Relaxed structures: Pm-3m ZrRu(110) on P3121 Se(10-10)

7 cells of ZrRu(110) on 5 of Se(10-10), with [2-21] along [2-423]; the film is strained by +3.0% and +0.5% in the plane and −1.9% along its normal. The learned potential PET-MAD placed the film on the substrate, for up to three pairs of terminations. DFT then relaxed up to 6 Å on each side of the interface, with the rest of the substrate held and the rest of the film rigid, and the same atoms of each slab alone.

The strained slab of Pm-3m ZrRu(110) alone (35 Ru and 35 Zr atoms), relaxed in r2SCAN+rVV10:
70
Lattice="-8.6239 5.0312 0 -4.312 -10.0624 0 0 0 22.4" pbc="T T F"
Zr -6.632 -5.265 6.684
Zr -12.176 -3.828 6.686
Zr -4.167 -3.111 6.686
Zr -9.714 -1.668 6.685
Zr -1.705 -0.952 6.685
Zr -7.247 0.486 6.685
Zr -4.782 2.638 6.686
Ru -6.264 -8.22 6.87
Ru -3.801 -6.063 6.87
Ru -9.342 -4.63 6.869
Ru -6.877 -2.473 6.869
Ru -4.418 -0.312 6.87
Ru -9.96 1.123 6.87
Ru -7.496 3.279 6.87
Zr -5.084 -7.082 8.929
Ru -7.851 -6.368 8.945
Zr -10.627 -5.645 8.928
Zr -2.619 -4.925 8.93
Ru -5.387 -4.211 8.945
Zr -8.164 -3.488 8.928
Ru -10.931 -2.773 8.944
Ru -2.923 -2.055 8.944
Zr -5.7 -1.332 8.929
Ru -8.467 -0.617 8.944
Ru -0.459 0.101 8.944
Zr -3.236 0.824 8.93
Ru -6.003 1.539 8.944
Zr -8.779 2.263 8.929
Ru -6.317 -8.161 11.202
Ru -3.853 -6.005 11.202
Zr -6.625 -5.286 11.202
Ru -9.397 -4.567 11.202
Zr -12.169 -3.848 11.202
Zr -4.161 -3.13 11.202
Ru -6.933 -2.411 11.202
Zr -9.705 -1.692 11.202
Zr -1.697 -0.973 11.202
Ru -4.469 -0.255 11.202
Zr -7.241 0.464 11.202
Ru -10.013 1.183 11.202
Zr -4.777 2.62 11.202
Ru -7.549 3.339 11.202
Zr -5.078 -7.079 13.498
Ru -7.855 -6.366 13.487
Zr -10.622 -5.642 13.498
Zr -2.614 -4.923 13.498
Ru -5.391 -4.21 13.487
Zr -8.158 -3.485 13.498
Ru -10.935 -2.772 13.487
Ru -2.927 -2.054 13.487
Zr -5.694 -1.329 13.498
Ru -8.471 -0.616 13.487
Ru -0.463 0.103 13.487
Zr -3.23 0.827 13.498
Ru -6.007 1.54 13.487
Zr -8.774 2.264 13.498
Ru -6.309 -8.164 15.53
Ru -3.845 -6.007 15.53
Ru -9.389 -4.57 15.53
Ru -6.925 -2.414 15.53
Ru -4.461 -0.257 15.53
Ru -10.005 1.18 15.53
Ru -7.541 3.336 15.53
Zr -6.617 -5.281 15.749
Zr -12.161 -3.844 15.749
Zr -4.153 -3.125 15.749
Zr -9.697 -1.688 15.749
Zr -1.69 -0.969 15.749
Zr -7.233 0.469 15.749
Zr -4.769 2.625 15.749
